Relaxed surfaces of Ta3B2C2 (P-6m2)

Miller indices refer to the conventional cell with roughly a = 3.1 Å, c = 8.6 Å. A slab's termination, or an adsorbate's site, needn't be the most stable one. Unless it was free, the lattice is the bulk crystal's, which may come from another functional.

A (0001) slab with B2 beyond the crystal's formula (B4C2Ta3), relaxed in r2SCAN:
9
Lattice="3.0763 0 0 -1.5381 2.6641 0 0 0 23.6402" pbc="T T F"
B 0 1.776 7.508
B 1.538 0.888 7.555
Ta 0 0 9.178
C 0 1.776 10.478
Ta 1.538 0.888 11.82
C 0 1.776 13.162
Ta 0 0 14.462
B 1.538 0.888 16.086
B 0 1.776 16.132

A (0001) slab with B2Ta2 beyond the crystal's formula (B4C2Ta5), relaxed in r2SCAN:
11
Lattice="3.0763 0 0 -1.5381 2.6641 0 0 0 26.9989" pbc="T T F"
Ta 0 0 7.599
B 1.538 0.888 9.142
B 0 1.776 9.117
Ta 0 0 10.802
C 0 1.776 12.134
Ta 1.538 0.888 13.499
C 0 1.776 14.865
Ta 0 0 16.197
B 1.538 0.888 17.857
B 0 1.776 17.882
Ta 0 0 19.4

A (0001) slab with B4Ta2 beyond the crystal's formula (B8C4Ta8), relaxed in r2SCAN:
20
Lattice="3.0763 0 0 0 5.3283 0 0 0 26.9989" pbc="T T F"
Ta 0 0.017 7.73
B 0 1.795 9.052
B 0 3.54 9.124
B 1.538 4.395 9.098
B 1.538 0.928 9.166
Ta 1.538 2.672 10.839
Ta 0 0.005 10.862
C 0 1.769 12.127
C 1.538 4.436 12.157
Ta 1.538 0.896 13.499
Ta 0 3.501 13.499
C 1.538 4.436 14.841
C 0 1.769 14.872
Ta 0 0.005 16.137
Ta 1.538 2.672 16.16
B 1.538 0.928 17.833
B 0 1.795 17.947
B 0 3.54 17.874
B 1.538 4.395 17.901
Ta 0 0.017 19.269
